Relaxed structures from a DFT study of interstitial H near the interface of SiO2 on Si0.75Ge0.25(001) strained to Si

They can include metastable forms and reference structures, such as a clean host or a free molecule. Learned potentials proposed many of the starting structures, and made any amorphous part.

A periodic cell (Ge20H7O69Si113, charge +1), relaxed in r2SCAN:
209
Lattice="10.8886 0 0 0 10.8886 0 0.5327 0.1803 30.2467" pbc="T T T"
O 8.314 2.719 0.225
O 2.866 8.161 0.182
Si 4.425 4.097 0.617
Si 1.663 7.095 0.591
Si 7.583 7.399 0.647
Si 3.907 9.377 0.567
Si 1.299 1.317 0.711
Si 7.247 1.568 0.743
Si 9.226 9.139 0.713
Si 9.43 3.784 0.819
Si 5.789 8.439 1.724
Si 2.749 5.332 1.807
Si 2.827 0.058 1.973
Si 8.32 5.541 1.957
Si 0.128 8.208 1.969
Si 5.692 2.767 2.052
Si 8.318 10.86 2.069
Si 10.899 2.592 2.173
H 5.054 7.175 2.395
Si 4.226 1.405 3.326
Si 1.465 4.026 3.333
Si 1.472 9.572 3.341
Si 6.994 4.161 3.389
Si 3.965 6.551 3.447
Si 9.713 6.807 3.363
Si 6.905 9.575 3.432
Si 9.598 1.279 3.533
Si 2.869 2.737 4.719
Si 2.837 8.206 4.694
Si 8.316 8.167 4.715
Si 8.3 2.764 4.786
Ge 0.13 5.402 4.762
Ge 5.539 5.393 4.807
Ge 0.116 10.821 4.848
Ge 5.511 10.911 4.791
Ge 1.514 1.383 6.166
Ge 6.931 1.406 6.186
Si 4.171 4.034 6.198
Si 9.656 4.054 6.19
Ge 1.521 6.812 6.151
Ge 6.944 6.844 6.159
Si 4.173 9.499 6.16
Si 9.611 9.469 6.202
Si 8.298 5.421 7.533
Si 2.842 10.863 7.544
Si 5.546 2.729 7.58
Si 11.012 2.72 7.569
Si 2.867 5.435 7.562
Si 10.997 8.146 7.55
Si 5.547 8.188 7.55
Si 8.294 10.88 7.555
Si 4.179 1.362 8.896
Si 9.638 1.363 8.929
Si 1.506 4.061 8.912
Si 6.945 4.075 8.914
Si 4.204 6.821 8.926
Si 9.645 6.78 8.897
Si 1.477 9.504 8.902
Si 6.918 9.534 8.911
Si 8.293 8.156 10.234
Si 2.877 2.73 10.286
Si 8.298 2.738 10.305
Ge 5.572 5.43 10.308
Ge 10.998 5.395 10.289
Si 2.848 8.19 10.29
Ge 5.522 10.898 10.292
Ge 10.995 10.853 10.309
Ge 1.53 1.363 11.696
Ge 6.888 1.411 11.717
Si 4.215 4.059 11.709
Si 9.652 4.054 11.721
Ge 1.51 6.784 11.688
Ge 6.975 6.825 11.712
Si 9.594 9.466 11.659
Si 4.162 9.555 11.702
Si 10.934 8.097 13.021
Si 5.555 8.227 13.014
Si 8.22 10.817 12.998
Si 11.036 2.71 13.065
Si 2.908 5.425 13.082
Si 8.332 5.424 13.112
Si 2.857 10.897 13.15
Si 5.535 2.776 13.176
Si 9.601 1.281 14.263
Si 1.417 9.422 14.328
Si 1.552 4.051 14.423
Si 4.267 6.876 14.387
Si 6.878 9.522 14.443
Si 6.973 4.13 14.52
Si 9.646 6.794 14.513
Si 4.183 1.413 14.574
Si 10.896 10.747 15.598
Si 8.373 2.646 15.714
Si 2.806 8.153 15.711
Ge 11.089 5.406 15.832
Si 8.273 8.217 15.815
Ge 5.769 5.736 15.859
Ge 5.578 10.912 15.919
Si 3.026 2.969 15.958
O 1.074 0.896 16.288
Si 10.075 3.612 16.995
Si 4.208 4.597 17.099
Si 1.814 6.571 17.135
Si 3.952 9.61 17.106
Si 9.42 9.755 17.112
Si 7.297 1.159 17.166
Si 0.811 2 17.449
O 2.319 2.618 17.455
Ge 6.939 7.182 17.51
O 3.026 5.601 17.66
O 8.367 10.901 17.661
H 3.017 10.537 17.801
O 5.016 3.975 18.365
H 9.643 3.978 18.355
O 1.107 7.219 18.447
O 9.994 8.966 18.43
O 6.803 2.011 18.465
Si 5.34 8.57 18.622
O 11.201 1.19 18.758
Si 6.322 3.41 19.124
O 7.548 4.48 19.154
O 9.595 6.416 19.191
Si 10.634 7.673 19.181
Si 8.014 6.031 19.385
O 5.936 9.865 19.461
O 4.761 7.536 19.766
Si 10.925 1.237 20.348
O 5.855 3.122 20.626
O 9.335 1.183 20.712
O 11.041 8.137 20.675
O 0.677 2.612 20.87
O 4.652 0.802 21.025
O 7.748 6.347 20.969
Si 5.642 10.42 20.962
O 0.707 10.782 20.973
O 3.263 2.985 21.241
Si 4.564 7.679 21.374
Si 4.718 2.357 21.476
O 1.593 4.978 21.614
Si 10.938 9.447 21.619
O 7.043 10.903 21.58
O 3.037 7.282 21.725
Si 8.599 0.266 21.84
Si 1.78 3.358 21.776
O 4.936 9.208 21.784
O 9.359 9.725 21.878
O 5.52 6.68 22.202
Si 7.02 6.126 22.406
Si 2.328 6.081 22.541
O 7.003 4.567 22.865
O 5.21 2.546 23.011
O 0.795 9.172 23.018
O 8.746 0.993 23.27
O 1.505 2.838 23.28
O 3.473 5.259 23.342
O 7.705 6.986 23.599
O 1.331 6.687 23.653
Si 6.215 3.522 23.83
H 1.974 3.237 24.019
Si 0.669 8.06 24.177
O 10.023 7.755 24.495
Si 8.097 1.232 24.719
O 7.216 2.588 24.687
O 5.357 4.396 24.894
Si 3.931 5.142 24.874
Si 8.582 7.237 24.931
O 7.194 10.825 25.14
O 2.77 4.224 25.549
O 1.375 8.597 25.512
O 4.047 6.594 25.563
O 9.324 1.452 25.753
O 8.711 5.835 25.754
O 7.962 8.385 25.906
O 5.443 8.852 25.926
H 2.852 10.602 26.002
Si 6.888 9.576 26.13
O 0.759 2.723 26.365
Si 4.55 7.692 26.639
Si 2.168 9.461 26.617
Si 2.034 3.593 26.834
Si 10.16 2.269 26.854
O 9.36 3.637 27.218
Si 8.958 5.211 27.222
O 3.266 8.444 27.286
O 3.1 2.64 27.592
O 5.253 4.21 27.644
O 6.919 10.196 27.642
O 1.125 10.021 27.727
O 1.618 4.808 27.81
O 5.411 6.884 27.768
O 5.402 1.502 27.905
O 10.162 6.056 27.942
O 10.37 1.246 28.103
O 7.592 5.369 28.072
Si 4.57 2.851 28.218
Si 6.008 5.485 28.324
Si 6.138 0.273 28.67
Si 0.572 5.557 28.777
Si 11.074 10.826 28.757
O 9.981 9.801 29.394
O 1.381 6.762 29.504
H 7.823 7.336 29.466
O 5.027 10.273 29.469
O 7.185 0.934 29.707
O 4.47 3.101 29.822
O 10.926 4.49 29.864
O 5.745 5.399 29.94
H 2.376 2.504 30.043
O 1.043 0.387 30.052

A periodic cell (Ge20H7O69Si113, charge +1), relaxed in r2SCAN:
209
Lattice="10.8886 0 0 0 10.8886 0 0.5327 0.1803 30.2467" pbc="T T T"
O 8.312 2.742 0.22
O 2.851 8.146 0.187
Si 1.608 7.118 0.53
Si 4.4 4.013 0.563
Si 3.933 9.33 0.615
Si 1.294 1.309 0.707
Si 7.241 1.591 0.733
Si 7.492 7.395 0.742
Si 9.173 9.13 0.735
Si 9.431 3.801 0.82
Si 2.57 5.174 1.598
Si 5.649 8.288 1.908
Si 2.836 0.058 1.96
Si 8.329 5.544 1.968
Si 0.112 8.219 1.969
Si 5.688 2.785 2.067
Si 8.303 10.881 2.07
Si 10.892 2.589 2.166
H 3.577 6.047 2.499
Si 4.227 1.409 3.326
Si 1.445 4.029 3.336
Si 1.482 9.581 3.336
Si 7.01 4.176 3.395
Si 9.709 6.825 3.374
Si 6.892 9.604 3.428
Si 9.596 1.282 3.535
Si 4.459 7.037 3.489
Si 2.889 2.766 4.708
Si 2.858 8.248 4.719
Si 8.323 8.213 4.718
Ge 5.525 0.054 4.805
Si 8.312 2.779 4.79
Ge 0.142 5.436 4.766
Ge 5.601 5.448 4.818
Ge 0.133 10.839 4.846
Ge 1.528 1.415 6.16
Ge 6.941 1.438 6.197
Si 4.183 4.094 6.172
Si 9.671 4.078 6.19
Ge 1.546 6.841 6.15
Ge 6.997 6.883 6.194
Si 9.627 9.498 6.207
Si 4.183 9.551 6.186
Si 11.017 8.172 7.548
Si 0.136 2.744 7.568
Si 5.553 2.78 7.566
Si 8.333 5.446 7.555
Si 2.879 5.464 7.565
Si 5.559 8.217 7.557
Si 2.852 10.909 7.562
Si 8.305 10.906 7.561
Si 4.197 1.409 8.899
Si 9.65 1.388 8.932
Si 1.52 4.084 8.912
Si 6.957 4.104 8.918
Si 4.218 6.848 8.931
Si 9.674 6.811 8.91
Si 1.489 9.533 8.906
Si 6.932 9.56 8.918
Si 8.307 8.18 10.24
Si 2.889 2.76 10.295
Si 8.308 2.762 10.307
Ge 11.018 5.418 10.297
Ge 5.584 5.456 10.313
Si 2.861 8.217 10.293
Ge 5.535 10.931 10.29
Ge 11.004 10.876 10.313
Ge 1.542 1.386 11.699
Ge 6.902 1.434 11.722
Si 4.228 4.086 11.716
Si 9.663 4.077 11.723
Ge 1.527 6.808 11.695
Ge 6.989 6.848 11.717
Si 9.606 9.489 11.665
Si 4.175 9.583 11.701
Si 10.944 8.115 13.024
Si 5.565 8.25 13.014
Si 8.23 10.838 13.004
Si 11.044 2.73 13.067
Si 2.92 5.446 13.09
Si 8.343 5.443 13.115
Si 5.545 2.797 13.181
Si 2.866 10.918 13.152
Si 9.611 1.3 14.269
Si 1.426 9.442 14.33
Si 1.561 4.068 14.426
Si 4.277 6.899 14.39
Si 6.888 9.54 14.445
Si 6.984 4.147 14.523
Si 9.656 6.811 14.517
Si 4.192 1.432 14.577
Si 10.903 10.761 15.602
Si 8.381 2.662 15.721
Si 2.811 8.17 15.714
Ge 11.096 5.419 15.836
Si 8.28 8.23 15.818
Ge 5.776 5.751 15.858
Ge 5.585 10.927 15.919
Si 3.03 2.982 15.964
O 1.082 0.907 16.296
Si 10.084 3.624 17.003
Si 4.213 4.612 17.098
Si 1.82 6.586 17.136
Si 3.96 9.625 17.106
Si 9.427 9.766 17.115
Si 7.303 1.169 17.168
Si 0.816 2.008 17.459
O 2.323 2.63 17.462
Ge 6.946 7.189 17.509
O 3.033 5.617 17.66
O 8.375 10.914 17.663
H 3.03 10.552 17.808
O 5.021 3.987 18.363
H 9.653 3.993 18.363
O 1.111 7.23 18.449
O 9.997 8.976 18.435
O 6.801 2.015 18.467
Si 5.343 8.572 18.617
O 11.204 1.191 18.763
Si 6.321 3.414 19.124
O 7.55 4.481 19.154
O 9.596 6.421 19.189
Si 10.635 7.678 19.183
Si 8.016 6.032 19.383
O 5.939 9.862 19.461
O 4.755 7.536 19.754
Si 10.917 1.23 20.353
O 5.844 3.123 20.623
O 9.326 1.174 20.713
O 11.039 8.134 20.68
O 0.664 2.607 20.878
O 4.644 0.798 21.018
O 7.748 6.342 20.967
Si 5.635 10.415 20.96
O 0.698 10.777 20.984
O 3.252 2.976 21.241
Si 4.557 7.672 21.363
Si 4.71 2.352 21.472
O 1.582 4.973 21.606
Si 10.927 9.44 21.627
O 7.032 10.9 21.584
O 3.031 7.273 21.713
Si 8.589 0.257 21.841
Si 1.771 3.354 21.777
O 4.929 9.199 21.778
O 9.346 9.715 21.875
O 5.51 6.665 22.184
Si 7.009 6.115 22.397
Si 2.324 6.072 22.531
O 6.997 4.556 22.862
O 5.205 2.536 23.007
O 0.772 9.161 23.031
O 8.735 0.978 23.273
O 1.496 2.841 23.284
O 3.466 5.239 23.327
O 7.685 6.98 23.591
O 1.339 6.679 23.652
Si 6.208 3.51 23.828
H 1.966 3.241 24.021
Si 0.656 8.039 24.182
O 10.016 7.701 24.491
Si 8.088 1.215 24.723
O 7.205 2.572 24.688
O 5.346 4.386 24.888
Si 3.922 5.134 24.861
Si 8.565 7.207 24.924
O 7.191 10.808 25.158
O 4.038 6.596 25.53
O 1.347 8.576 25.525
O 2.759 4.227 25.55
O 9.323 1.435 25.747
O 8.666 5.795 25.735
O 7.963 8.36 25.901
O 5.445 8.838 25.956
H 2.82 10.581 26.025
Si 6.896 9.553 26.146
O 0.747 2.724 26.376
Si 4.537 7.669 26.634
Si 2.143 9.432 26.634
Si 2.032 3.584 26.835
Si 10.15 2.249 26.856
O 9.332 3.607 27.22
Si 8.932 5.18 27.204
O 3.252 8.414 27.285
O 3.098 2.614 27.57
O 5.28 4.129 27.625
O 5.378 6.82 27.747
O 6.958 10.155 27.664
O 1.63 4.794 27.828
O 1.103 9.978 27.755
O 5.371 1.395 27.866
O 10.151 6.029 27.89
O 10.361 1.219 28.1
O 7.583 5.354 28.076
Si 4.582 2.769 28.18
Si 5.994 5.431 28.303
Si 6.154 0.225 28.684
Si 0.554 5.567 28.746
Si 11.052 10.8 28.772
O 1.324 6.821 29.435
O 9.95 9.788 29.415
O 5.095 10.199 29.518
H 7.693 7.338 29.566
O 7.177 0.976 29.687
O 4.514 2.978 29.792
O 10.928 4.528 29.872
O 5.702 5.338 29.913
H 2.361 2.501 30.034
O 1.026 0.379 30.058

A periodic cell (Ge20H7O69Si113, net moment 1 μB), relaxed in r2SCAN:
209
Lattice="10.8886 0 0 0 10.8886 0 0.5327 0.1803 30.2467" pbc="T T T"
O 2.85 8.18 0.138
O 8.307 2.715 0.224
Si 3.905 9.396 0.524
Si 4.436 4.105 0.629
Si 1.679 7.1 0.595
Si 7.597 7.423 0.636
Si 9.246 9.14 0.738
Si 1.322 1.33 0.75
Si 7.243 1.559 0.751
Si 9.42 3.779 0.834
Si 5.875 8.631 1.54
Si 2.77 5.346 1.819
Si 2.83 0.032 1.99
Si 8.305 5.54 1.953
Si 0.147 8.205 1.982
Si 5.697 2.764 2.062
Si 8.34 10.868 2.077
Si 10.901 2.6 2.187
H 4.985 7.413 2.489
Si 4.222 1.4 3.327
Si 1.473 4.037 3.32
Si 7 4.157 3.399
Si 4.015 6.585 3.42
Si 9.705 6.803 3.361
Si 1.488 9.547 3.369
Si 6.914 9.579 3.385
Si 9.61 1.281 3.54
Si 2.867 2.738 4.715
Si 2.832 8.157 4.713
Si 8.291 8.168 4.703
Si 8.298 2.753 4.791
Ge 0.127 5.399 4.757
Ge 5.526 5.382 4.8
Ge 5.516 10.889 4.768
Ge 0.117 10.808 4.851
Ge 6.938 6.825 6.148
Si 4.173 9.481 6.145
Ge 1.517 1.374 6.162
Ge 6.923 1.388 6.18
Si 4.177 4.026 6.198
Si 9.657 4.047 6.187
Ge 1.502 6.807 6.166
Si 9.601 9.455 6.195
Si 8.293 5.411 7.529
Si 5.547 8.177 7.541
Si 2.847 10.85 7.536
Si 5.539 2.712 7.577
Si 11.012 2.711 7.564
Si 2.86 5.424 7.558
Si 10.981 8.135 7.556
Si 8.288 10.868 7.55
Si 4.175 1.347 8.896
Si 9.633 1.353 8.922
Si 1.505 4.05 8.91
Si 6.941 4.06 8.907
Si 4.2 6.813 8.918
Si 9.633 6.771 8.901
Si 1.474 9.494 8.894
Si 6.915 9.519 8.907
Si 8.285 8.146 10.238
Si 2.874 2.718 10.285
Si 8.294 2.728 10.3
Ge 5.567 5.419 10.299
Ge 10.993 5.385 10.285
Si 2.845 8.182 10.284
Ge 10.992 10.844 10.302
Ge 5.519 10.883 10.289
Ge 1.525 1.353 11.694
Ge 6.885 1.399 11.713
Si 9.648 4.045 11.717
Si 4.212 4.051 11.704
Ge 1.506 6.775 11.683
Ge 6.966 6.814 11.711
Si 4.158 9.544 11.7
Si 9.592 9.458 11.655
Si 10.931 8.089 13.017
Si 5.548 8.216 13.014
Si 8.219 10.808 12.996
Si 11.032 2.702 13.062
Si 2.905 5.416 13.078
Si 8.328 5.415 13.109
Si 2.852 10.887 13.147
Si 5.532 2.767 13.172
Si 9.598 1.272 14.262
Si 1.412 9.415 14.327
Si 1.548 4.043 14.419
Si 4.26 6.868 14.387
Si 6.873 9.514 14.44
Si 6.97 4.12 14.516
Si 9.641 6.786 14.509
Si 4.179 1.405 14.571
Si 10.892 10.739 15.597
Si 8.369 2.637 15.712
Si 2.8 8.145 15.712
Ge 11.085 5.399 15.828
Si 8.268 8.208 15.814
Ge 5.765 5.727 15.857
Ge 5.575 10.906 15.917
Si 3.022 2.962 15.953
O 1.07 0.88 16.302
Si 10.071 3.606 16.991
Si 4.204 4.589 17.096
Si 1.81 6.562 17.134
Si 3.949 9.602 17.103
Si 9.414 9.746 17.107
Si 7.294 1.151 17.165
Si 0.807 1.997 17.448
O 2.315 2.613 17.454
Ge 6.932 7.174 17.51
O 3.022 5.591 17.663
O 8.363 10.893 17.664
H 3.017 10.528 17.806
O 5.012 3.966 18.365
H 9.641 3.97 18.354
O 1.103 7.207 18.45
O 9.991 8.959 18.429
O 6.803 2.004 18.467
Si 5.333 8.562 18.621
O 11.2 1.201 18.767
Si 6.319 3.403 19.122
O 7.543 4.475 19.16
O 9.59 6.41 19.196
Si 10.63 7.666 19.179
Si 8.007 6.029 19.388
O 5.93 9.856 19.463
O 4.749 7.533 19.769
Si 10.921 1.239 20.355
O 5.85 3.116 20.625
O 9.331 1.182 20.716
O 11.038 8.135 20.672
O 0.673 2.609 20.892
O 4.648 0.797 21.027
O 7.744 6.346 20.973
Si 5.638 10.414 20.962
O 0.703 10.78 20.973
O 3.259 2.979 21.249
Si 4.556 7.675 21.377
Si 4.716 2.352 21.479
O 1.59 4.973 21.632
Si 10.934 9.443 21.617
O 7.039 10.897 21.579
O 3.031 7.279 21.732
Si 8.595 0.262 21.843
Si 1.78 3.354 21.794
O 4.93 9.204 21.786
O 9.355 9.721 21.874
O 5.514 6.676 22.201
Si 7.015 6.126 22.411
Si 2.324 6.08 22.558
O 6.999 4.566 22.864
O 5.212 2.541 23.011
O 0.794 9.171 23.013
O 8.742 0.987 23.271
O 1.513 2.831 23.297
O 3.47 5.263 23.357
O 7.694 6.989 23.604
O 1.321 6.69 23.661
Si 6.213 3.519 23.833
H 1.964 3.238 24.044
Si 0.659 8.067 24.181
O 10.008 7.772 24.48
Si 8.099 1.23 24.726
O 7.22 2.587 24.682
O 5.353 4.389 24.894
Si 3.929 5.139 24.892
Si 8.574 7.246 24.938
O 7.194 10.826 25.145
O 1.361 8.609 25.512
O 2.764 4.222 25.557
O 4.054 6.592 25.573
O 9.333 1.457 25.744
O 8.719 5.843 25.75
O 7.954 8.392 25.911
O 5.437 8.857 25.918
H 2.856 10.6 25.983
Si 6.878 9.584 26.145
O 0.76 2.725 26.373
Si 4.548 7.701 26.646
Si 2.164 9.473 26.617
Si 10.158 2.273 26.86
Si 2.031 3.597 26.853
O 9.352 3.641 27.204
Si 8.956 5.216 27.224
O 3.256 8.447 27.275
O 3.1 2.649 27.606
O 5.223 4.253 27.633
O 6.894 10.206 27.649
O 1.124 10.048 27.713
O 1.61 4.817 27.815
O 5.416 6.911 27.776
O 5.431 1.547 27.857
O 10.162 6.055 27.942
O 10.355 1.248 28.103
O 7.581 5.371 28.052
Si 4.58 2.874 28.214
Si 6.003 5.504 28.333
Si 6.105 0.303 28.666
Si 0.564 5.557 28.796
Si 11.09 10.848 28.769
H 7.942 7.32 29.443
O 10.021 9.816 29.418
O 4.916 10.353 29.399
O 1.37 6.76 29.518
O 7.15 0.96 29.704
O 4.508 3.106 29.816
O 10.909 4.478 29.862
O 5.755 5.405 29.942
O 1.091 0.446 30.018
H 2.441 2.541 30.137

A periodic cell (Ge20H7O69Si113, charge +1), relaxed in HSE06:
209
Lattice="10.8886 0 0 0 10.8886 0 0.5327 0.1803 30.2467" pbc="T T T"
O 2.84 8.184 0.177
O 8.335 2.71 0.268
Si 4.435 4.062 0.586
Si 1.678 7.091 0.588
Si 3.95 9.32 0.621
Si 1.306 1.289 0.713
Si 7.527 7.375 0.728
Si 9.195 9.115 0.741
Si 7.261 1.558 0.753
Si 9.455 3.774 0.843
Si 2.81 5.34 1.775
Si 5.654 8.217 1.874
Si 2.845 0.04 1.976
Si 8.341 5.523 1.974
Si 0.119 8.186 1.974
Si 5.7 2.759 2.052
Si 8.301 10.841 2.087
Si 0.052 2.596 2.183
Si 4.434 6.551 3.026
Si 4.223 1.41 3.326
Si 1.513 4.057 3.32
Si 1.422 9.615 3.331
Si 7.021 4.14 3.394
Si 9.707 6.81 3.38
Si 6.87 9.539 3.408
Si 9.596 1.288 3.52
H 3.507 7.569 3.825
Si 2.882 2.756 4.714
Ge 0.14 5.403 4.748
Si 8.312 8.192 4.713
Ge 5.523 0.031 4.775
Si 8.312 2.76 4.789
Ge 5.576 5.416 4.779
Si 2.643 8.407 4.915
Ge 0.093 10.855 4.866
Ge 1.515 1.416 6.164
Ge 6.929 1.418 6.185
Si 4.175 4.078 6.166
Si 9.66 4.067 6.186
Ge 1.476 6.797 6.2
Ge 6.953 6.865 6.156
Si 9.598 9.485 6.208
Si 4.193 9.578 6.216
Si 8.3 5.438 7.528
Si 11.008 2.742 7.571
Si 5.543 2.768 7.558
Si 2.878 5.448 7.571
Si 5.546 8.198 7.557
Si 10.97 8.171 7.574
Si 2.829 10.917 7.577
Si 8.286 10.896 7.56
Si 4.184 1.412 8.9
Si 9.633 1.38 8.925
Si 1.506 4.078 8.911
Si 6.947 4.091 8.904
Si 4.201 6.841 8.932
Si 9.628 6.796 8.909
Si 1.472 9.524 8.906
Si 6.914 9.549 8.913
Si 8.282 8.173 10.239
Si 2.874 2.758 10.292
Si 8.293 2.754 10.298
Ge 5.573 5.444 10.301
Ge 10.996 5.415 10.286
Si 2.843 8.21 10.29
Ge 5.519 10.923 10.284
Ge 10.987 10.872 10.308
Ge 1.527 1.38 11.691
Ge 6.886 1.429 11.716
Si 4.213 4.082 11.707
Si 9.645 4.071 11.71
Ge 1.506 6.803 11.689
Ge 6.966 6.841 11.712
Si 9.588 9.482 11.655
Si 4.155 9.579 11.692
Si 10.927 8.117 13.017
Si 5.542 8.246 13.003
Si 8.216 10.829 12.993
Si 11.027 2.728 13.051
Si 2.907 5.443 13.077
Si 8.327 5.437 13.101
Si 2.851 10.912 13.143
Si 5.526 2.793 13.17
Si 9.6 1.296 14.25
Si 1.413 9.441 14.323
Si 1.545 4.063 14.403
Si 4.258 6.897 14.378
Si 6.868 9.534 14.429
Si 6.967 4.144 14.505
Si 9.634 6.81 14.498
Si 4.173 1.427 14.564
Si 10.886 10.762 15.587
Si 8.365 2.658 15.69
Si 2.799 8.168 15.703
Ge 11.082 5.419 15.803
Ge 5.764 5.753 15.842
Si 8.253 8.222 15.8
Si 3.007 2.98 15.942
Ge 5.568 10.922 15.903
O 1.054 0.895 16.305
Si 10.065 3.627 16.964
Si 7.291 1.171 17.142
Si 4.196 4.608 17.074
Si 1.805 6.58 17.114
Si 3.95 9.618 17.099
Si 9.402 9.76 17.083
Si 0.795 2.018 17.443
O 2.3 2.635 17.433
Ge 6.93 7.185 17.505
O 3.016 5.611 17.632
O 8.358 10.912 17.628
H 3.018 10.546 17.791
O 5.014 3.986 18.331
H 9.622 4.01 18.314
O 6.796 2.028 18.433
O 1.089 7.222 18.419
O 9.981 8.964 18.39
Si 5.332 8.575 18.62
O 11.181 1.243 18.766
Si 6.308 3.417 19.101
O 7.536 4.484 19.142
O 9.584 6.428 19.184
Si 10.623 7.683 19.156
Si 8.009 6.029 19.382
O 5.924 9.868 19.455
O 4.761 7.543 19.764
Si 10.911 1.262 20.355
O 5.824 3.123 20.594
O 11.04 8.164 20.638
O 9.326 1.202 20.729
O 0.661 2.63 20.892
O 4.644 0.8 21.014
O 7.75 6.328 20.966
Si 5.636 10.422 20.955
O 0.696 10.801 20.958
O 3.246 2.976 21.249
Si 4.572 7.683 21.372
Si 4.705 2.354 21.461
O 1.592 4.984 21.63
Si 10.933 9.461 21.594
O 7.038 10.902 21.565
O 3.051 7.276 21.721
Si 8.591 0.264 21.838
Si 1.771 3.365 21.792
O 4.934 9.212 21.779
O 9.354 9.728 21.848
O 5.538 6.696 22.199
Si 7.028 6.119 22.405
Si 2.333 6.089 22.546
O 6.988 4.563 22.866
O 5.213 2.537 22.987
O 0.786 9.181 22.991
O 8.731 0.958 23.28
O 1.5 2.846 23.293
O 3.47 5.262 23.345
O 7.732 6.964 23.594
O 1.345 6.715 23.652
Si 6.206 3.506 23.821
H 1.954 3.25 24.035
Si 0.674 8.086 24.165
O 10.034 7.772 24.492
Si 8.09 1.216 24.726
O 7.205 2.567 24.671
O 5.337 4.361 24.887
Si 3.925 5.128 24.873
Si 8.603 7.231 24.926
O 7.194 10.816 25.174
O 1.38 8.647 25.488
O 2.753 4.228 25.55
O 4.062 6.579 25.554
O 9.324 1.456 25.744
O 8.757 5.832 25.746
O 7.965 8.37 25.895
O 5.452 8.831 25.961
H 2.862 10.615 26.076
Si 6.896 9.556 26.152
O 0.768 2.703 26.386
Si 4.548 7.664 26.645
Si 2.165 9.454 26.639
Si 2.044 3.577 26.84
Si 10.164 2.249 26.856
O 9.371 3.623 27.217
Si 8.983 5.199 27.212
O 3.254 8.409 27.275
O 3.128 2.625 27.566
O 5.313 4.143 27.636
O 6.939 10.162 27.667
O 1.637 4.776 27.836
O 5.391 6.829 27.765
O 1.115 9.978 27.76
O 5.388 1.431 27.925
O 10.189 6.031 27.941
O 7.612 5.377 28.044
O 10.361 1.203 28.089
Si 4.593 2.805 28.207
Si 6.03 5.444 28.306
Si 6.166 0.237 28.703
Si 0.587 5.534 28.788
Si 11.057 10.795 28.774
O 9.966 9.775 29.423
O 1.386 6.739 29.52
H 7.775 7.3 29.548
O 5.107 10.227 29.548
O 7.214 0.956 29.696
O 4.474 3.066 29.806
O 10.933 4.478 29.878
O 5.776 5.345 29.917
H 2.403 2.454 30.036
O 1.009 0.383 30.069
